Relaxed structures from a DFT study of these cases:
- N on O's site with added H near the interface of amorphous Al2O3 on bixbyite In2O3(001)
- N on O's site near the interface of amorphous Al2O3 on bixbyite In2O3(001)

They can include metastable forms and reference structures, such as a clean host or a free molecule. Learned potentials proposed many of the starting structures, and made any amorphous part.

A periodic cell (Al44HIn48NO137, charge +2, net moment 2 μB), relaxed in r2SCAN:
231
Lattice="10.1571 0 0 0 10.1571 0 0 0 26.5713" pbc="T T T"
O 6.694 4.127 0.042
O 2.109 4.545 0.16
O 3.896 9.367 0.305
In 0.168 4.973 0.947
In 2.637 7.738 0.932
In 7.957 2.717 1.13
In 5.304 5.415 1.147
In 7.612 7.725 1.149
In 0.215 9.797 1.05
In 2.743 2.77 1.163
In 5.261 0.517 1.258
O 9.328 1.232 2.065
O 1.204 6.415 2.09
O 6.316 9.085 2.116
O 4.26 3.983 2.158
O 4 6.775 2.285
O 8.826 4.167 2.442
O 1.721 9.142 2.413
O 3.665 1.312 2.535
O 6.757 6.304 2.477
O 9.082 8.646 2.455
O 6.528 1.732 2.557
O 1.437 3.602 2.629
In 2.683 5.253 3.245
In 7.817 0.109 3.289
In 10.008 2.703 3.642
In 0.492 7.735 3.631
In 5.513 7.744 3.646
In 4.968 2.67 3.715
In 2.685 0.145 3.99
In 7.817 5.23 4.002
O 8.719 1.298 4.795
O 6.482 3.676 4.789
O 3.73 4.213 4.809
O 1.744 6.353 4.843
O 9.11 6.816 4.784
O 4.014 8.722 4.757
O 6.79 9.194 4.835
O 1.332 1.697 4.894
O 4.11 1.367 5.247
O 9.229 4.034 5.221
O 6.343 6.441 5.189
O 1.263 9.112 5.201
In 0.026 0.424 6.068
In 2.691 2.864 6.059
In 7.816 2.718 6.218
In 5.28 4.92 6.194
In 0.152 5.603 6.211
In 2.695 7.753 6.209
In 7.737 7.769 6.203
In 5.233 9.992 6.214
O 6.43 1.359 7.162
O 1.242 4.056 7.173
O 4.146 6.428 7.18
O 9.177 9.099 7.158
O 6.828 4.144 7.531
O 8.731 6.363 7.546
O 9.283 1.677 7.575
O 1.353 6.818 7.635
O 6.398 8.757 7.612
O 3.615 9.199 7.557
N 4.036 3.687 7.729
O 2.224 1.621 7.814
H 2.902 2.118 8.325
In 7.775 0.152 8.412
In 2.681 5.258 8.471
In 5.617 2.702 8.806
In 0.487 2.756 8.792
In 4.882 7.779 8.767
In 9.951 7.76 8.773
In 7.768 5.262 9.109
In 2.699 0.035 9.229
O 6.429 6.828 9.847
O 6.814 1.284 9.934
O 9.093 3.664 9.864
O 1.327 8.704 9.918
O 8.738 9.2 9.928
O 4.009 1.704 9.954
O 1.691 4.124 10.005
O 3.639 6.396 9.979
O 1.237 1.327 10.319
O 6.386 4.072 10.318
O 9.2 6.428 10.337
O 4.129 9.108 10.368
In 7.793 2.721 11.309
In 0.131 4.884 11.339
In 5.256 5.605 11.307
In 7.731 7.79 11.307
In 0.111 9.991 11.334
In 5.205 0.534 11.362
In 2.667 2.666 11.374
In 2.687 7.79 11.358
O 4.126 4.035 12.176
O 6.298 9.14 12.243
O 9.185 1.379 12.386
O 1.232 6.426 12.363
O 6.419 1.825 12.632
O 6.808 6.366 12.622
O 8.758 4.127 12.666
O 4.036 6.862 12.715
O 9.1 8.762 12.66
O 1.686 9.197 12.669
O 1.356 3.642 12.771
O 3.617 1.313 12.856
In 7.679 0.144 13.448
In 2.725 5.266 13.412
In 0.407 7.738 13.836
In 4.925 2.767 13.857
In 9.983 2.744 13.959
In 5.505 7.764 13.957
In 7.88 5.329 14.186
In 2.54 0.09 14.3
O 3.873 4.313 14.842
O 8.925 6.997 14.913
O 6.97 8.982 14.889
O 4.147 9.083 15.016
O 1.064 1.446 15.117
O 6.719 3.599 15.072
O 8.678 1.15 15.206
O 5.799 1.282 15.184
O 2.102 6.317 15.248
O 6.113 6.18 15.278
O 9.357 4.187 15.384
O 1.1 8.94 15.452
Al 7.252 2.033 15.79
Al 7.987 8.097 15.953
Al 4.761 0.205 16.077
Al 10.13 0.203 16.119
Al 5.998 4.746 16.244
O 3.337 1.221 16.316
Al 3.084 4.986 16.306
O 1.633 3.926 16.463
Al 1.707 7.364 16.671
Al 1.899 2.136 16.774
Al 0.074 4.808 16.772
O 9.116 9.083 16.931
O 4.626 4.113 17.164
O 0.169 6.537 17.263
O 7.453 4.89 17.375
O 7.03 7.644 17.358
O 5.628 9.991 17.532
O 0.594 1.125 17.56
O 7.316 2.111 17.553
O 3.022 6.262 17.598
O 1.428 8.581 17.998
Al 9.833 8.127 18.344
Al 8.006 3.516 18.426
O 9.777 3.987 18.389
Al 7.446 6.317 18.387
O 2.405 2.82 18.541
Al 5.857 8.439 18.485
Al 4.129 3.235 18.596
Al 6.523 0.877 18.703
O 4.173 8.225 18.966
O 5.936 6.513 19.249
Al 0.714 0.722 19.292
Al 3.776 6.421 19.294
Al 2.562 8.768 19.304
O 4.998 1.847 19.385
O 8.752 6.954 19.438
Al 1.073 3.592 19.48
O 6.818 9.438 19.578
O 9.724 9.518 19.634
O 6.9 3.957 19.716
O 4.18 4.591 19.712
O 2.413 0.294 19.78
O 7.698 1.476 20.023
O 2.173 7.259 20.126
O 0.26 2.185 20.232
Al 5.871 5.294 20.605
Al 8.213 9.876 20.649
O 1.79 4.715 20.655
Al 3.911 1.019 20.756
Al 6.476 2.577 20.895
O 4.355 6.343 21.207
Al 8.462 6.812 21.237
Al 1.506 6.312 21.443
O 3.072 2.43 21.54
Al 3.594 4.23 21.488
Al 9.281 2.299 21.644
O 5.536 1.207 21.712
O 5.409 3.93 21.783
O 7.181 5.752 21.758
O 7.867 8.411 21.79
O 3.705 9.489 21.758
O 9.116 0.56 22.047
O 9.952 6.151 21.963
O 7.759 3.018 22.071
Al 3.953 7.738 22.171
O 0.182 3.383 22.634
O 2.319 7.298 22.744
Al 1.882 2.797 22.919
O 1.454 0.924 22.969
Al 6.829 4.225 23.067
O 2.802 4.467 23.083
Al 2.906 10.132 23.184
Al 6.96 8.333 23.329
Al 10.119 0.046 23.397
Al 5.7 1.166 23.445
Al 9.872 4.972 23.384
O 5.212 7.83 23.475
O 0.056 8.532 23.937
O 6.887 10.033 23.993
O 4.093 0.872 24.122
O 6.169 2.708 24.122
O 8.309 4.706 24.127
O 5.902 5.343 24.244
O 7.858 7.33 24.447
O 0.843 5.807 24.509
Al 1.707 7.605 24.468
O 2.514 9.238 24.607
O 1.748 2.983 24.7
O 9.481 1.022 24.801
Al 2.459 4.771 24.94
Al 4.896 6.677 24.857
O 3.17 6.684 25.273
Al 7.894 0.389 25.378
Al 7.419 5.699 25.352
Al 9.383 7.762 25.376
Al 0.499 2.159 25.584
O 4.288 4.408 25.585
Al 3.228 0.376 25.724
Al 5.512 3.036 25.706
O 6.017 6.814 26.291
O 0.864 8.012 26.287
O 8.561 9.163 26.31
O 6.876 1.348 26.418
O 1.608 1.061 26.545
O 4.264 1.894 26.455
O 9.669 3.213 26.538
O 8.788 6.325 26.526

A periodic cell (Al44HIn48NO137, charge +1, net moment 1 μB), relaxed in r2SCAN:
231
Lattice="10.1571 0 0 0 10.1571 0 0 0 26.5713" pbc="T T T"
O 9.603 3.176 0.029
O 6.58 4.011 0.127
O 1.977 4.547 0.204
O 3.876 9.41 0.326
In 2.657 7.716 0.9
In 0.105 4.951 1.011
In 0.215 9.762 1.036
In 7.878 2.664 1.138
In 5.253 5.386 1.118
In 7.575 7.718 1.091
In 5.27 0.537 1.238
In 2.731 2.801 1.16
O 9.306 1.171 2.063
O 1.185 6.391 2.14
O 6.305 9.071 2.11
O 4.21 4.006 2.238
O 3.977 6.756 2.284
O 6.726 6.299 2.438
O 1.715 9.121 2.399
O 3.656 1.32 2.519
O 8.791 4.089 2.548
O 9.057 8.594 2.458
O 6.508 1.705 2.627
O 1.407 3.588 2.647
In 7.819 0.068 3.302
In 2.66 5.212 3.299
In 10.027 2.557 3.577
In 0.483 7.728 3.624
In 5.487 7.735 3.6
In 4.929 2.652 3.742
In 7.739 5.25 3.944
In 2.667 0.125 3.954
O 4.001 8.694 4.729
O 8.75 1.235 4.834
O 1.36 1.675 4.834
O 6.526 3.678 4.782
O 9.097 6.701 4.778
O 6.786 9.152 4.834
O 3.714 4.129 4.926
O 1.749 6.34 4.878
O 4.114 1.302 5.24
O 6.322 6.433 5.172
O 1.242 9.072 5.193
O 9.409 3.843 5.386
H 10.092 3.494 6.014
In 0.151 0.452 6.219
In 7.705 2.594 6.206
In 2.705 2.658 6.234
In 5.266 4.923 6.202
In 2.7 7.766 6.206
In 7.74 7.761 6.196
In 5.222 9.927 6.19
In 0.189 5.711 6.257
O 1.144 4.006 7.146
O 6.316 1.315 7.181
O 4.128 6.409 7.185
O 9.178 9.083 7.166
O 6.787 4.119 7.512
O 8.728 6.36 7.546
O 3.639 9.187 7.535
O 1.686 1.249 7.585
O 9.094 1.707 7.613
O 6.405 8.72 7.61
O 1.37 6.827 7.679
N 3.927 3.588 7.788
In 7.739 0.138 8.412
In 2.674 5.238 8.474
In 0.47 2.679 8.78
In 5.584 2.691 8.809
In 4.862 7.788 8.768
In 9.945 7.791 8.794
In 2.669 0.158 9.113
In 7.761 5.242 9.092
O 6.42 6.825 9.838
O 6.786 1.279 9.938
O 3.988 1.725 9.943
O 9.095 3.66 9.863
O 1.324 8.762 9.898
O 8.717 9.213 9.942
O 1.67 4.123 9.983
O 3.628 6.401 9.974
O 6.377 4.072 10.306
O 9.186 6.432 10.326
O 4.088 9.156 10.313
O 1.236 1.364 10.36
In 5.179 0.535 11.345
In 7.788 2.718 11.295
In 0.128 4.886 11.32
In 5.251 5.615 11.295
In 2.68 7.832 11.319
In 7.723 7.793 11.301
In 0.116 10.002 11.328
In 2.661 2.686 11.359
O 4.126 4.048 12.165
O 6.28 9.142 12.234
O 1.23 6.441 12.341
O 9.177 1.383 12.385
O 6.412 1.827 12.622
O 6.803 6.369 12.62
O 8.755 4.13 12.659
O 4.03 6.888 12.694
O 9.096 8.768 12.653
O 1.685 9.207 12.668
O 1.357 3.663 12.768
O 3.616 1.325 12.854
In 7.67 0.149 13.434
In 2.728 5.287 13.397
In 4.927 2.773 13.849
In 0.412 7.747 13.821
In 9.988 2.75 13.948
In 5.504 7.761 13.951
In 7.885 5.33 14.18
In 2.548 0.097 14.295
O 3.874 4.316 14.826
O 8.933 6.999 14.903
O 6.976 8.979 14.878
O 4.153 9.084 15.013
O 1.071 1.455 15.111
O 6.732 3.598 15.073
O 8.685 1.147 15.199
O 5.808 1.283 15.176
O 2.12 6.322 15.24
O 6.115 6.173 15.274
O 9.37 4.191 15.378
O 1.108 8.945 15.441
Al 7.261 2.029 15.786
Al 8 8.102 15.943
Al 4.772 0.205 16.072
Al 10.141 0.207 16.111
O 3.346 1.22 16.306
Al 6.018 4.744 16.251
Al 3.101 4.983 16.298
O 1.647 3.928 16.456
Al 1.727 7.362 16.667
Al 1.913 2.139 16.773
Al 0.09 4.807 16.769
O 9.13 9.086 16.923
O 4.641 4.1 17.156
O 0.189 6.538 17.251
O 7.047 7.639 17.345
O 7.476 4.889 17.374
O 7.335 2.106 17.548
O 5.648 9.99 17.52
O 0.611 1.122 17.555
O 3.044 6.257 17.59
O 1.449 8.584 17.988
Al 9.852 8.134 18.337
Al 8.028 3.509 18.424
O 9.799 3.988 18.387
Al 7.471 6.321 18.384
O 2.424 2.821 18.534
Al 5.876 8.435 18.472
Al 4.151 3.229 18.6
Al 6.538 0.872 18.704
O 4.194 8.224 18.946
O 5.953 6.503 19.231
Al 0.733 0.717 19.29
Al 3.803 6.418 19.295
Al 2.587 8.766 19.297
O 5.009 1.829 19.382
O 8.779 6.969 19.422
Al 1.1 3.594 19.487
O 6.836 9.428 19.566
O 9.74 9.518 19.628
O 6.911 3.929 19.703
O 4.206 4.586 19.712
O 2.432 0.288 19.783
O 7.709 1.46 20.023
O 2.195 7.256 20.104
O 0.278 2.182 20.217
Al 5.904 5.285 20.599
O 1.826 4.721 20.651
Al 8.224 9.87 20.656
Al 3.94 1.014 20.772
Al 6.504 2.569 20.909
O 4.384 6.349 21.196
Al 8.504 6.827 21.228
Al 1.552 6.322 21.436
O 3.099 2.431 21.542
Al 3.63 4.225 21.504
Al 9.326 2.291 21.65
O 5.562 1.21 21.73
O 7.258 5.722 21.691
O 5.448 3.929 21.781
O 7.861 8.407 21.791
O 3.739 9.486 21.768
O 10 6.172 21.945
O 9.152 0.551 22.041
O 7.796 2.991 22.078
Al 4.005 7.728 22.206
O 0.232 3.397 22.592
O 2.36 7.301 22.737
Al 1.914 2.807 22.942
O 1.477 0.941 22.964
Al 6.914 4.227 23.066
O 2.836 4.46 23.104
Al 2.928 10.142 23.184
Al 6.936 8.299 23.343
Al 10.15 0.052 23.405
Al 9.947 4.984 23.361
Al 5.719 1.172 23.474
O 5.215 7.752 23.516
O 0.112 8.539 23.929
O 6.888 10.012 23.994
O 4.095 0.903 24.119
O 8.422 4.678 24.124
O 6.172 2.714 24.156
O 6.098 5.372 24.152
O 7.95 7.356 24.411
O 0.87 5.85 24.497
Al 1.75 7.63 24.459
O 2.518 9.275 24.612
O 1.704 3.013 24.717
O 9.482 1.015 24.8
Al 4.863 6.389 24.876
Al 2.435 4.792 25.03
Al 7.489 5.77 25.239
O 3.147 6.756 25.326
Al 7.914 0.327 25.384
Al 9.453 7.737 25.367
Al 0.463 2.177 25.617
Al 5.35 3.219 25.621
O 4.233 4.601 25.607
Al 3.222 0.409 25.732
O 6.054 6.755 26.259
O 0.883 8.021 26.301
O 8.612 9.111 26.297
O 4.248 1.956 26.427
O 6.936 1.159 26.524
O 8.803 6.305 26.514
O 1.59 1.078 26.553

A periodic cell (Al44HIn48NO137, charge +2, net moment 2 μB), relaxed in r2SCAN:
231
Lattice="10.1571 0 0 0 10.1571 0 0 0 26.5713" pbc="T T T"
O 9.675 3.201 0.016
O 6.703 4.106 0.065
O 2.135 4.546 0.162
O 3.903 9.345 0.315
In 2.641 7.711 0.946
In 0.198 4.951 0.981
In 0.222 9.759 1.032
In 5.266 5.392 1.117
In 7.609 7.715 1.131
In 7.947 2.703 1.162
In 2.765 2.762 1.162
In 5.265 0.5 1.276
O 9.319 1.184 2.039
O 1.219 6.387 2.123
O 6.331 9.072 2.117
O 4.263 3.973 2.206
O 3.994 6.739 2.293
O 6.739 6.287 2.439
O 1.723 9.121 2.398
O 3.672 1.298 2.533
O 8.838 4.108 2.545
O 9.085 8.605 2.461
O 6.535 1.708 2.589
O 1.428 3.6 2.593
In 7.843 0.076 3.319
In 2.697 5.199 3.309
In 10.059 2.57 3.584
In 0.501 7.723 3.637
In 5.508 7.726 3.623
In 4.962 2.643 3.752
In 2.681 0.119 3.979
In 7.765 5.245 3.956
O 4.016 8.69 4.727
O 8.778 1.244 4.824
O 1.384 1.684 4.822
O 6.552 3.67 4.774
O 9.114 6.705 4.772
O 6.801 9.15 4.83
O 3.739 4.122 4.905
O 1.764 6.339 4.864
O 4.135 1.302 5.24
O 6.345 6.425 5.174
O 1.258 9.074 5.193
O 9.43 3.848 5.373
H 10.113 3.512 6.016
In 0.169 0.455 6.228
In 7.727 2.599 6.217
In 2.723 2.661 6.242
In 5.283 4.92 6.211
In 2.716 7.763 6.215
In 7.755 7.762 6.208
In 5.237 9.928 6.204
In 0.203 5.716 6.264
O 1.153 4 7.131
O 6.334 1.319 7.177
O 4.143 6.409 7.179
O 9.193 9.085 7.162
O 6.807 4.121 7.507
O 8.742 6.359 7.543
O 3.651 9.189 7.532
O 1.704 1.253 7.577
O 9.111 1.706 7.608
O 6.417 8.722 7.609
O 1.384 6.828 7.675
N 3.947 3.601 7.78
In 7.752 0.141 8.419
In 2.688 5.24 8.484
In 0.48 2.684 8.785
In 5.595 2.695 8.815
In 4.873 7.793 8.777
In 9.956 7.793 8.801
In 2.677 0.161 9.116
In 7.771 5.247 9.098
O 6.43 6.827 9.835
O 6.794 1.282 9.937
O 3.993 1.733 9.936
O 9.101 3.662 9.86
O 1.333 8.766 9.895
O 8.727 9.215 9.94
O 1.676 4.127 9.978
O 3.638 6.409 9.972
O 6.383 4.077 10.304
O 9.193 6.435 10.323
O 4.094 9.162 10.312
O 1.242 1.366 10.354
In 5.182 0.54 11.348
In 7.793 2.723 11.299
In 0.132 4.89 11.322
In 5.258 5.619 11.299
In 2.684 7.839 11.322
In 7.727 7.797 11.303
In 0.12 10.008 11.331
In 2.665 2.689 11.361
O 4.127 4.053 12.165
O 6.282 9.146 12.232
O 1.233 6.447 12.337
O 9.181 1.388 12.385
O 6.413 1.832 12.621
O 6.806 6.374 12.617
O 8.758 4.136 12.657
O 4.031 6.894 12.692
O 9.096 8.774 12.652
O 1.684 9.21 12.668
O 1.359 3.667 12.767
O 3.615 1.329 12.851
In 7.671 0.153 13.435
In 2.729 5.294 13.394
In 4.925 2.779 13.846
In 0.408 7.748 13.82
In 9.987 2.756 13.947
In 5.5 7.774 13.948
In 7.883 5.336 14.178
In 2.542 0.102 14.293
O 3.882 4.337 14.828
O 8.929 7.004 14.905
O 6.968 8.99 14.88
O 4.145 9.093 15.015
O 1.065 1.456 15.111
O 6.723 3.607 15.065
O 8.678 1.154 15.2
O 5.8 1.293 15.179
O 2.101 6.324 15.239
O 6.118 6.192 15.272
O 9.359 4.191 15.381
O 1.1 8.946 15.445
Al 7.256 2.041 15.783
Al 7.985 8.103 15.942
Al 4.763 0.216 16.071
Al 10.127 0.209 16.11
Al 5.994 4.753 16.232
O 3.34 1.232 16.315
Al 3.086 4.996 16.294
O 1.639 3.934 16.46
Al 1.708 7.376 16.657
Al 1.899 2.142 16.767
Al 0.08 4.814 16.766
O 9.115 9.088 16.925
O 4.627 4.116 17.157
O 0.174 6.544 17.258
O 7.45 4.896 17.368
O 7.029 7.651 17.351
O 5.631 10.002 17.527
O 0.595 1.129 17.553
O 7.323 2.116 17.55
O 3.031 6.271 17.587
O 1.43 8.588 17.991
Al 9.834 8.13 18.333
Al 8.01 3.526 18.416
O 9.782 3.994 18.386
Al 7.442 6.323 18.378
O 2.407 2.821 18.539
Al 5.859 8.45 18.474
Al 4.132 3.234 18.587
Al 6.531 0.882 18.698
O 4.181 8.231 18.964
O 5.931 6.508 19.241
Al 0.719 0.721 19.283
Al 3.792 6.422 19.281
Al 2.567 8.767 19.294
O 5.005 1.85 19.387
O 8.75 6.955 19.431
Al 1.077 3.592 19.477
O 6.823 9.439 19.572
O 9.729 9.518 19.629
O 6.907 3.955 19.714
O 4.183 4.587 19.71
O 2.417 0.292 19.778
O 7.704 1.472 20.026
O 2.181 7.258 20.116
O 0.264 2.183 20.226
Al 5.874 5.289 20.601
Al 8.22 9.874 20.644
O 1.795 4.711 20.661
Al 3.913 1.017 20.754
Al 6.479 2.574 20.891
O 4.361 6.339 21.204
Al 8.464 6.808 21.227
Al 1.507 6.314 21.429
O 3.074 2.423 21.544
Al 3.596 4.224 21.487
Al 9.283 2.295 21.636
O 5.54 1.202 21.712
O 5.413 3.926 21.782
O 7.184 5.75 21.757
O 7.876 8.408 21.788
O 3.708 9.486 21.76
O 9.124 0.557 22.049
O 9.955 6.149 21.956
O 7.763 3.014 22.069
Al 3.958 7.735 22.163
O 0.187 3.378 22.627
O 2.324 7.29 22.735
Al 1.885 2.792 22.926
O 1.461 0.92 22.987
Al 6.834 4.217 23.065
O 2.818 4.45 23.094
Al 2.913 10.126 23.188
Al 6.972 8.324 23.326
Al 10.122 0.047 23.403
Al 5.706 1.155 23.443
Al 9.879 4.967 23.375
O 5.224 7.823 23.466
O 0.066 8.532 23.944
O 6.894 10.022 23.997
O 4.101 0.862 24.131
O 6.181 2.694 24.124
O 8.319 4.693 24.128
O 5.912 5.328 24.252
O 7.868 7.317 24.448
O 0.845 5.809 24.503
Al 1.718 7.591 24.459
O 2.53 9.219 24.608
O 1.732 2.991 24.709
O 9.481 1.023 24.812
Al 4.91 6.673 24.843
Al 2.469 4.767 24.939
O 3.183 6.659 25.256
Al 7.897 0.381 25.384
Al 7.43 5.687 25.351
Al 9.397 7.737 25.371
Al 0.498 2.156 25.603
O 4.307 4.384 25.612
Al 3.237 0.354 25.732
Al 5.537 3.002 25.717
O 6.02 6.803 26.286
O 0.875 7.987 26.29
O 8.572 9.148 26.306
O 6.877 1.342 26.426
O 1.615 1.047 26.544
O 4.276 1.875 26.464
O 8.797 6.304 26.533

A periodic cell (Al44HIn48NO137), relaxed in r2SCAN:
231
Lattice="10.1571 0 0 0 10.1571 0 0 0 26.5713" pbc="T T T"
O 9.591 3.173 0.023
O 6.594 4.029 0.096
O 1.963 4.541 0.187
O 3.873 9.403 0.319
In 2.649 7.716 0.919
In 0.104 4.931 1.04
In 0.211 9.763 1.049
In 7.869 2.665 1.147
In 5.268 5.394 1.131
In 7.58 7.711 1.115
In 5.262 0.529 1.248
In 2.729 2.8 1.151
O 9.3 1.171 2.063
O 1.184 6.396 2.138
O 6.3 9.062 2.119
O 4.218 3.99 2.179
O 3.979 6.753 2.284
O 1.713 9.123 2.401
O 3.644 1.321 2.504
O 6.731 6.292 2.455
O 9.06 8.595 2.463
O 6.5 1.701 2.619
O 1.377 3.594 2.607
O 8.773 4.086 2.553
In 7.813 0.069 3.316
In 2.654 5.207 3.298
In 10.031 2.556 3.592
In 0.482 7.727 3.642
In 5.487 7.714 3.634
In 4.918 2.671 3.737
In 2.67 0.14 3.966
In 7.722 5.23 3.986
O 3.999 8.705 4.723
O 8.756 1.232 4.836
O 1.375 1.69 4.844
O 6.52 3.656 4.791
O 3.675 4.124 4.828
O 9.088 6.697 4.783
O 6.789 9.133 4.836
O 1.742 6.36 4.878
O 4.126 1.298 5.219
O 6.304 6.398 5.206
O 1.243 9.084 5.194
O 9.43 3.847 5.368
H 10.115 3.515 6.01
In 0.165 0.464 6.231
In 7.721 2.605 6.222
In 7.73 7.745 6.213
In 2.702 7.79 6.223
In 5.228 9.938 6.19
In 2.757 2.677 6.267
In 5.213 4.871 6.275
In 0.202 5.72 6.27
O 1.131 4.004 7.142
O 6.329 1.311 7.172
O 4.139 6.519 7.175
O 9.183 9.087 7.164
O 6.911 4.104 7.531
O 3.645 9.245 7.537
O 1.688 1.255 7.593
O 9.11 1.702 7.623
O 8.748 6.379 7.559
O 6.415 8.731 7.617
N 4.033 3.676 7.652
O 1.387 6.821 7.695
In 7.742 0.152 8.407
In 2.751 5.199 8.441
In 0.487 2.691 8.775
In 5.532 2.721 8.773
In 4.864 7.801 8.759
In 9.96 7.797 8.786
In 2.682 0.178 9.119
In 7.781 5.234 9.092
O 6.43 6.83 9.835
O 6.776 1.297 9.926
O 9.119 3.658 9.886
O 1.33 8.772 9.903
O 8.722 9.223 9.944
O 3.996 1.714 9.988
O 1.693 4.133 9.985
O 3.64 6.39 9.982
O 6.377 4.077 10.314
O 9.198 6.438 10.334
O 4.094 9.147 10.319
O 1.238 1.373 10.371
In 5.193 0.537 11.332
In 7.782 2.72 11.278
In 0.144 4.886 11.31
In 5.257 5.619 11.281
In 2.685 7.825 11.304
In 7.728 7.794 11.285
In 0.12 10.006 11.319
In 2.669 2.695 11.356
O 4.136 4.054 12.181
O 6.286 9.144 12.235
O 1.238 6.44 12.348
O 9.181 1.384 12.389
O 6.423 1.825 12.63
O 6.807 6.378 12.622
O 8.763 4.13 12.661
O 4.032 6.895 12.7
O 9.097 8.771 12.652
O 1.686 9.202 12.671
O 1.371 3.667 12.782
O 3.616 1.332 12.878
In 7.678 0.149 13.426
In 2.742 5.291 13.397
In 4.932 2.776 13.84
In 0.411 7.751 13.809
In 9.991 2.752 13.937
In 5.511 7.769 13.938
In 7.891 5.332 14.169
In 2.55 0.095 14.287
O 3.904 4.34 14.84
O 8.939 6.998 14.906
O 6.978 8.988 14.879
O 4.152 9.084 15.021
O 1.071 1.451 15.116
O 6.735 3.6 15.07
O 8.685 1.144 15.205
O 5.801 1.292 15.189
O 2.118 6.315 15.249
O 6.131 6.188 15.277
O 9.37 4.185 15.383
O 1.109 8.939 15.446
Al 7.262 2.031 15.783
Al 7.994 8.098 15.938
Al 4.768 0.209 16.075
Al 10.137 0.205 16.108
Al 6.003 4.746 16.232
O 3.345 1.219 16.329
Al 3.099 4.989 16.301
O 1.651 3.926 16.459
Al 1.721 7.369 16.661
Al 1.907 2.134 16.772
Al 0.092 4.807 16.764
O 9.126 9.081 16.922
O 4.642 4.102 17.165
O 0.188 6.536 17.255
O 7.043 7.645 17.348
O 7.463 4.89 17.37
O 7.336 2.103 17.549
O 5.645 9.99 17.524
O 0.604 1.119 17.556
O 3.043 6.261 17.595
O 1.443 8.583 17.993
Al 9.846 8.128 18.335
Al 8.02 3.514 18.414
O 9.792 3.987 18.383
Al 7.46 6.32 18.379
O 2.417 2.817 18.537
Al 5.869 8.436 18.472
Al 4.144 3.224 18.599
Al 6.537 0.871 18.704
O 4.189 8.225 18.952
O 5.943 6.498 19.229
Al 0.727 0.71 19.288
Al 3.8 6.417 19.297
Al 2.58 8.761 19.302
O 5.005 1.826 19.385
O 8.77 6.964 19.419
Al 1.09 3.59 19.483
O 6.829 9.424 19.57
O 9.732 9.512 19.629
O 6.906 3.923 19.7
O 4.199 4.581 19.713
O 2.424 0.284 19.785
O 7.704 1.453 20.027
O 2.19 7.25 20.108
O 0.269 2.176 20.212
O 1.816 4.717 20.641
Al 5.898 5.28 20.598
Al 8.217 9.863 20.661
Al 3.936 1.008 20.773
Al 6.496 2.564 20.909
O 4.38 6.348 21.195
Al 8.499 6.821 21.227
Al 1.55 6.314 21.442
O 3.093 2.425 21.538
Al 3.623 4.217 21.499
Al 9.315 2.284 21.645
O 5.557 1.204 21.73
O 7.254 5.715 21.684
O 5.44 3.924 21.778
O 7.855 8.399 21.794
O 3.733 9.481 21.764
O 9.995 6.166 21.941
O 9.145 0.545 22.041
O 7.787 2.986 22.076
Al 4 7.724 22.211
O 0.221 3.393 22.581
O 2.353 7.303 22.738
Al 1.901 2.803 22.934
O 1.468 0.934 22.954
Al 6.908 4.22 23.071
O 2.816 4.462 23.086
Al 2.919 10.137 23.181
Al 10.142 0.047 23.409
Al 9.939 4.979 23.361
Al 6.933 8.288 23.354
Al 5.716 1.164 23.477
O 5.211 7.749 23.516
O 0.101 8.535 23.931
O 6.886 10.006 23.996
O 4.089 0.897 24.11
O 8.416 4.668 24.124
O 6.098 5.374 24.144
O 6.165 2.711 24.15
O 7.946 7.341 24.416
O 0.863 5.848 24.488
Al 1.742 7.629 24.468
O 2.51 9.274 24.608
O 1.691 3.01 24.704
O 9.475 1.014 24.798
Al 4.855 6.372 24.881
Al 2.427 4.793 25.026
Al 7.481 5.749 25.258
O 3.141 6.749 25.317
Al 7.91 0.324 25.392
Al 9.445 7.73 25.376
Al 0.456 2.177 25.619
Al 5.347 3.216 25.62
O 4.225 4.591 25.577
Al 3.219 0.407 25.732
O 6.047 6.75 26.259
O 0.882 8.016 26.295
O 8.606 9.107 26.301
O 4.246 1.947 26.414
O 1.586 1.074 26.543
O 6.926 1.165 26.518
O 8.799 6.3 26.523
